Relaxed surfaces of ScPd2Al (I4/mmm)

Miller indices refer to the conventional cell with roughly a = 4.5 Å, c = 12.7 Å. A slab's termination, or an adsorbate's site, needn't be the most stable one. Unless it was free, the lattice is the bulk crystal's, which may come from another functional.

A (114) slab (8 Al, 16 Pd and 8 Sc atoms), relaxed in r2SCAN:
32
Lattice="6.2962 0 0 3.1481 9.0063 0 0 0 21.7455" pbc="T T F"
Sc 6.296 1.251 7.343
Sc 3.148 5.831 7.355
Al 6.296 5.731 7.574
Pd 4.825 8.077 7.623
Pd 7.768 8.077 7.623
Al 3.148 1.384 7.714
Pd 1.588 3.539 7.693
Pd 4.708 3.539 7.693
Al 3.148 8.087 9.649
Pd 4.645 5.833 9.693
Pd 7.947 5.833 9.693
Pd 1.494 1.29 9.783
Pd 4.802 1.29 9.783
Al 3.148 3.524 9.756
Sc 6.296 3.623 9.796
Sc 6.296 8.012 9.756
Sc 3.148 5.789 11.95
Sc 3.148 1.401 11.99
Al 6.296 5.888 11.989
Pd 4.642 8.122 11.963
Pd 7.95 8.122 11.963
Al 6.296 1.326 12.096
Pd 1.497 3.58 12.053
Pd 4.799 3.58 12.053
Al 6.296 8.029 14.032
Pd 1.677 1.336 14.122
Pd 4.62 1.336 14.122
Pd 4.737 5.874 14.053
Pd 7.856 5.874 14.053
Al 3.148 3.682 14.171
Sc 6.296 3.582 14.391
Sc 3.148 8.161 14.403

A (114) slab with H added as an adsorbate (8 Al, 1 H, 16 Pd and 8 Sc atoms), relaxed in r2SCAN with the first 16 atoms held:
33
Lattice="6.2962 0 0 3.1481 9.0063 0 0 0 21.7455" pbc="T T F"
Sc 6.296 1.251 6.093
Sc 3.148 5.831 6.105
Al 6.296 5.731 6.324
Pd 1.588 3.539 6.443
Pd 4.708 3.539 6.443
Pd 4.825 8.077 6.373
Pd 7.768 8.077 6.373
Al 3.148 1.384 6.464
Pd 4.645 5.833 8.443
Pd 7.947 5.833 8.443
Al 3.148 8.087 8.399
Pd 1.494 1.29 8.533
Pd 4.802 1.29 8.533
Al 3.148 3.524 8.506
Sc 6.296 3.623 8.546
Sc 6.296 8.012 8.506
Sc 3.148 5.794 10.712
Pd 4.636 8.138 10.73
Pd 7.956 8.138 10.73
Al 6.296 1.319 10.793
Sc 3.148 1.403 10.754
Pd 1.484 3.569 10.825
Pd 4.812 3.569 10.825
Al 6.296 5.897 10.755
Pd 4.742 5.889 12.81
Pd 7.851 5.889 12.81
Al 6.296 8.059 12.8
Pd 1.645 1.35 12.909
Pd 4.651 1.35 12.909
Al 3.148 3.683 12.909
Sc 6.296 3.6 13.189
Sc 3.148 8.16 13.204
H 6.296 1.385 13.889

A (114) slab with H added as an adsorbate (8 Al, 1 H, 16 Pd and 8 Sc atoms), relaxed in r2SCAN with the first 16 atoms held:
33
Lattice="6.2962 0 0 3.1481 9.0063 0 0 0 21.7455" pbc="T T F"
Sc 6.296 1.251 6.093
Sc 3.148 5.831 6.105
Al 6.296 5.731 6.324
Pd 1.588 3.539 6.443
Pd 4.708 3.539 6.443
Pd 4.825 8.077 6.373
Pd 7.768 8.077 6.373
Al 3.148 1.384 6.464
Pd 4.645 5.833 8.443
Pd 7.947 5.833 8.443
Al 3.148 8.087 8.399
Pd 1.494 1.29 8.533
Pd 4.802 1.29 8.533
Al 3.148 3.524 8.506
Sc 6.296 3.623 8.546
Sc 6.296 8.012 8.506
Sc 3.148 1.439 10.745
Sc 3.148 5.807 10.725
Al 6.296 5.886 10.716
Pd 4.669 8.114 10.75
Pd 7.924 8.114 10.75
Pd 1.483 3.603 10.825
Pd 4.813 3.603 10.825
Al 6.296 1.316 10.85
Al 6.296 8.117 12.793
Pd 1.686 1.348 12.884
Pd 4.61 1.348 12.884
Al 3.148 3.73 12.919
Pd 4.812 5.941 12.863
Pd 7.78 5.941 12.863
Sc 6.296 3.542 13.173
Sc 3.148 8.165 13.161
H 6.296 5.538 13.94

A (114) slab with CO added as an adsorbate (8 Al, 1 C, 1 O, 16 Pd and 8 Sc atoms), relaxed in r2SCAN with the first 16 atoms held:
34
Lattice="6.2962 0 0 3.1481 9.0063 0 0 0 21.7455" pbc="T T F"
Sc 6.296 1.251 6.093
Sc 3.148 5.831 6.105
Al 6.296 5.731 6.324
Pd 1.588 3.539 6.443
Pd 4.708 3.539 6.443
Pd 4.825 8.077 6.373
Pd 7.768 8.077 6.373
Al 3.148 1.384 6.464
Pd 4.645 5.833 8.443
Pd 7.947 5.833 8.443
Al 3.148 8.087 8.399
Pd 1.494 1.29 8.533
Pd 4.802 1.29 8.533
Al 3.148 3.524 8.506
Sc 6.296 3.623 8.546
Sc 6.296 8.012 8.506
Sc 3.148 1.442 10.716
Sc 3.148 5.848 10.715
Pd 4.635 8.169 10.723
Pd 7.958 8.169 10.722
Pd 1.487 3.621 10.811
Pd 4.81 3.621 10.811
Al 6.296 5.909 10.768
Al 6.297 1.36 10.875
Al 6.297 8.059 12.75
Pd 4.725 5.931 12.812
Pd 7.868 5.931 12.812
Pd 1.781 1.389 12.913
Pd 4.517 1.388 12.912
Al 3.148 3.757 12.9
Sc 6.297 3.608 13.244
Sc 3.149 8.22 13.343
C 6.298 1.627 14.193
O 6.298 0.608 14.921

A (114) slab with CO added as an adsorbate (8 Al, 1 C, 1 O, 16 Pd and 8 Sc atoms), relaxed in r2SCAN with the first 16 atoms held:
34
Lattice="6.2962 0 0 3.1481 9.0063 0 0 0 21.7455" pbc="T T F"
Sc 6.296 1.251 6.093
Sc 3.148 5.831 6.105
Al 6.296 5.731 6.324
Pd 1.588 3.539 6.443
Pd 4.708 3.539 6.443
Pd 4.825 8.077 6.373
Pd 7.768 8.077 6.373
Al 3.148 1.384 6.464
Pd 4.645 5.833 8.443
Pd 7.947 5.833 8.443
Al 3.148 8.087 8.399
Pd 1.494 1.29 8.533
Pd 4.802 1.29 8.533
Al 3.148 3.524 8.506
Sc 6.296 3.623 8.546
Sc 6.296 8.012 8.506
Sc 3.149 1.397 10.709
Sc 3.149 5.774 10.713
Al 6.297 5.858 10.741
Pd 4.638 8.116 10.722
Pd 7.956 8.117 10.722
Pd 1.464 3.547 10.829
Pd 4.833 3.547 10.829
Al 6.297 1.303 10.862
Pd 4.755 5.825 12.801
Pd 7.838 5.826 12.801
Al 6.297 7.968 12.771
Pd 1.783 1.299 12.903
Pd 4.516 1.299 12.905
Al 3.149 3.678 12.879
Sc 6.297 3.516 13.319
Sc 3.149 8.127 13.273
C 6.3 1.136 14.189
O 6.301 2.141 14.929

A (114) slab with CO added as an adsorbate (8 Al, 1 C, 1 O, 16 Pd and 8 Sc atoms), relaxed in r2SCAN with the first 16 atoms held:
34
Lattice="6.2962 0 0 3.1481 9.0063 0 0 0 21.7455" pbc="T T F"
Sc 6.296 1.251 6.093
Sc 3.148 5.831 6.105
Al 6.296 5.731 6.324
Pd 1.588 3.539 6.443
Pd 4.708 3.539 6.443
Pd 4.825 8.077 6.373
Pd 7.768 8.077 6.373
Al 3.148 1.384 6.464
Pd 4.645 5.833 8.443
Pd 7.947 5.833 8.443
Al 3.148 8.087 8.399
Pd 1.494 1.29 8.533
Pd 4.802 1.29 8.533
Al 3.148 3.524 8.506
Sc 6.296 3.623 8.546
Sc 6.296 8.012 8.506
Sc 3.152 5.785 10.698
Al 6.296 5.88 10.743
Pd 4.632 8.123 10.707
Al 6.294 1.318 10.837
Sc 3.169 1.4 10.772
Pd 1.495 3.571 10.798
Pd 7.944 8.145 10.761
Pd 4.835 3.532 10.879
Pd 1.687 1.328 12.843
Pd 4.739 5.866 12.804
Pd 7.864 5.878 12.801
Al 6.276 8.006 12.788
Al 3.133 3.692 12.907
Pd 4.629 1.336 13.174
Sc 6.323 3.597 13.158
Sc 3.172 8.135 13.167
C 5.175 1.265 15.016
O 5.294 1.275 16.161
